Relaxed surfaces of Mg2SeS (R-3m)

Miller indices refer to the conventional cell with roughly a = 3.7 Å, c = 37.3 Å. A slab's termination, or an adsorbate's site, needn't be the most stable one. Unless it was free, the lattice is the bulk crystal's, which may come from another functional.

A (10-17) slab (32 Mg, 16 S and 16 Se atoms), relaxed in r2SCAN+rVV10:
64
Lattice="7.4851 0 0 -1.8713 14.5894 0 0 0 25.4068" pbc="T T F"
Mg 1.871 1.694 7.949
Se 5.615 7.691 8.249
S 1.873 3.988 8.306
S 5.613 3.984 8.28
Se 1.871 7.577 8.257
Se 1.878 11.436 8.442
Se 5.608 11.462 8.431
Mg -0.088 5.746 8.482
Mg 3.832 5.748 8.479
Mg 0.018 9.519 8.595
Mg 3.726 9.513 8.607
S 3.727 0.532 8.842
Mg 3.747 13.4 8.832
S 0.015 0.547 8.862
Mg 0 13.295 8.982
Mg -0.146 3.172 9.951
Mg 3.887 3.183 9.954
S -0.008 5.565 11.05
S 3.751 5.568 11.049
Mg 1.868 7.388 10.996
Mg 5.618 7.408 11.051
Mg 5.599 11.252 11.147
Se 0.005 9.311 11.211
Se 3.738 9.304 11.219
Mg 1.886 11.241 11.198
Se 3.736 13.162 11.433
Mg 0.029 0.498 11.501
Mg 3.714 0.501 11.486
Se 0.008 13.114 11.532
S 1.872 2.348 11.612
S 5.613 2.326 11.667
Mg 1.872 4.755 12.671
Mg 5.613 4.794 12.736
S 1.872 7.223 13.739
S 5.613 7.201 13.794
Mg 3.771 9.048 13.92
Mg -0.029 9.051 13.906
Se 5.606 11.025 13.875
Se 1.878 10.976 13.974
Se -0.005 0.238 14.195
Se 3.747 0.245 14.187
Mg 3.728 12.898 14.209
Mg 0.015 12.886 14.259
Mg 1.868 2.141 14.356
Mg 5.617 2.161 14.41
S 0.008 3.984 14.357
S 3.734 3.981 14.357
Mg 0.146 6.377 15.456
Mg 3.598 6.366 15.453
Mg 5.614 10.844 16.425
S -0.015 9.002 16.545
S 3.758 9.017 16.565
Mg 1.867 10.739 16.575
Mg 3.759 0.036 16.8
Mg 7.467 0.03 16.812
Mg 0.088 3.803 16.925
Mg 3.653 3.801 16.927
Se 0.006 12.677 16.975
Se 3.736 12.703 16.965
Se 5.614 1.972 17.15
S 1.872 5.565 17.127
S 5.612 5.561 17.101
Se 1.87 1.858 17.157
Mg 5.614 7.855 17.458

A (10-17) slab (16 Mg, 8 S and 8 Se atoms), relaxed in r2SCAN+rVV10 with the first 16 atoms held:
32
Lattice="3.7426 0 0 -1.8713 14.5894 0 0 0 24.3466" pbc="T T F"
S 1.871 0.473 9.932
Mg 0 2.34 10.064
Se 1.871 4.261 10.163
Mg 0 6.189 10.257
Se 1.871 8.117 10.352
Mg 0 10.038 10.451
S 1.871 11.904 10.583
Mg 1.871 14.324 11.643
S 0 2.154 12.703
Mg 1.871 4.02 12.835
Se 0 5.941 12.934
Mg 1.871 7.869 13.029
Se 0 9.797 13.124
Mg 1.871 11.718 13.223
S 0 13.584 13.355
Mg 1.871 1.414 14.415
S 1.871 13.584 7.173
Se 0 2.651 7.287
Mg 1.871 0.686 7.373
Mg 1.871 4.537 7.477
Se 0 6.442 7.489
Mg 1.871 8.536 7.734
S 0 10.102 7.914
Mg 0 12.508 8.486
Mg 0 6.074 15.463
S 1.871 4.008 15.705
Mg 0 9.698 15.686
Mg 0 13.316 15.812
Se 1.871 7.755 16.017
S 0 0.624 16.139
Se 1.871 11.534 16.169
Mg 0 2.881 16.749

A (1 0 -1 10) slab (20 Mg, 10 S and 10 Se atoms), relaxed in r2SCAN+rVV10:
40
Lattice="3.7426 0 0 0 16.5039 0 0 0 25.3984" pbc="T T F"
S 0 3.761 7.348
Se 0 16.361 7.344
Mg 1.871 2.086 7.471
Mg 1.871 14.467 7.736
Se 0 12.386 7.761
Mg 0 6.15 8.197
Mg 1.871 10.545 8.286
S 0 8.645 8.412
S 1.871 5.734 9.764
Mg 0 3.746 9.894
Mg 0 16.46 10.037
Se 1.871 1.864 10.08
Mg 1.871 8.281 10.32
Se 1.871 14.541 10.368
Mg 0 12.62 10.493
S 1.871 10.803 10.852
S 0 7.848 12.162
Mg 1.871 5.992 12.376
Se 0 4.075 12.538
Mg 1.871 2.122 12.699
Mg 0 10.374 12.699
Se 0 0.168 12.86
Mg 1.871 14.755 13.023
S 0 12.899 13.237
S 1.871 9.945 14.547
Mg 0 8.127 14.906
Se 1.871 6.207 15.03
Mg 1.871 12.466 15.078
Se 1.871 2.379 15.318
Mg 0 4.288 15.361
Mg 0 0.498 15.505
S 1.871 15.014 15.634
S 0 12.103 16.986
Mg 1.871 10.202 17.112
Mg 0 14.598 17.201
Se 0 8.362 17.638
Mg 1.871 6.28 17.662
Mg 1.871 2.158 17.927
S 0 0.482 18.05
Se 0 4.386 18.055

A (10-14) slab (16 Mg, 8 S and 8 Se atoms), relaxed in r2SCAN+rVV10:
32
Lattice="3.7426 0 0 0 13.2035 0 0 0 26.5442" pbc="T T F"
S 0 4.581 7.356
Mg 1.871 6.272 7.745
Se 0 8.207 7.992
Mg 1.871 9.951 8.704
Mg 1.871 3.641 8.79
Se 0 11.89 8.97
Mg 1.871 0.408 9.814
S 0 2.242 10.096
S 1.871 5.638 10.357
Mg 0 7.42 10.61
Se 1.871 9.229 11.25
Mg 0 11.12 11.59
Mg 0 4.546 11.798
Se 1.871 12.914 12.292
Mg 0 1.604 12.703
S 1.871 3.364 13.198
S 0 6.657 13.346
Mg 1.871 8.417 13.842
Se 0 10.311 14.252
Mg 1.871 5.475 14.747
Mg 1.871 12.104 14.954
Se 0 0.792 15.294
Mg 1.871 2.601 15.935
S 0 4.383 16.187
S 1.871 7.779 16.448
Mg 0 9.613 16.73
Se 1.871 11.335 17.574
Mg 0 0.07 17.84
Mg 0 6.38 17.754
Se 1.871 1.814 18.553
Mg 0 3.749 18.8
S 1.871 5.44 19.188

A (1 1 -2 24) slab (36 Mg, 18 S and 18 Se atoms), relaxed in r2SCAN+rVV10:
72
Lattice="6.4823 0 0 2.1608 19.4876 0 0 0 24.0146" pbc="T T F"
Se 5.466 16.528 6.896
Se 1.236 2.066 7.021
S 5.691 6.723 7.347
S 7.356 11.44 7.28
Mg 4.506 19.031 7.29
Mg 6.559 13.863 7.373
Mg 6.761 4.424 7.536
Mg 6.428 9.066 7.617
Se 2.196 14.894 8.188
Se 4.422 0.531 8.267
Mg 7.432 17.354 8.335
Mg 3.193 2.877 8.547
S 4.276 9.933 8.519
Mg 2.965 12.131 8.459
S 2.308 5.325 8.597
Mg 3.64 7.424 8.616
Mg 4.342 16.008 9.277
Mg 6.566 1.521 9.422
Se 3.175 18.449 9.399
Se 5.234 13.463 9.495
S 5.433 3.858 9.614
Mg 6.414 11.063 9.707
Mg 6.621 6.294 9.76
S 1.156 8.646 9.763
Mg 7.61 14.538 10.633
Mg 3.304 0.017 10.658
Se 6.443 16.998 10.713
S 2.157 2.405 10.828
Mg 3.23 4.827 10.913
Mg 3.287 9.563 10.872
Se 2.123 12.054 10.921
S 4.393 7.177 11.008
S 5.404 0.961 11.896
Se 3.257 15.579 11.876
Mg 2.127 18.011 11.903
Mg 6.482 3.356 12.007
Mg 4.322 13.1 12.007
S 1.079 5.752 12.119
Mg 6.516 8.189 12.112
Se 5.386 10.621 12.138
S 4.25 19.023 13.007
Mg 3.252 1.885 13.101
Se 6.52 14.146 13.094
Mg 5.356 16.637 13.143
S 4.325 4.308 13.187
Se 2.2 9.202 13.302
Mg 3.178 6.696 13.356
Mg 7.515 11.662 13.382
Mg 6.343 0.418 14.255
Mg 2.229 15.137 14.308
S 7.487 17.554 14.251
S 1.049 2.854 14.401
Se 3.409 12.737 14.519
Mg 6.399 5.192 14.593
Se 5.468 7.751 14.616
Mg 4.301 10.192 14.738
S 4.174 1.387 15.418
Mg 5.003 18.776 15.398
Mg 3.289 3.835 15.467
S 4.367 16.267 15.496
Mg 5.678 14.069 15.556
Se 2.06 6.181 15.748
Mg 1.211 8.846 15.68
Se 6.447 11.306 15.826
Mg 2.216 17.134 16.397
Mg 6.204 2.288 16.479
Mg 2.084 12.337 16.641
Mg 4.137 7.169 16.724
S 7.769 14.76 16.734
S 2.952 19.477 16.667
Se 5.246 4.646 16.994
Se 3.177 9.672 17.119
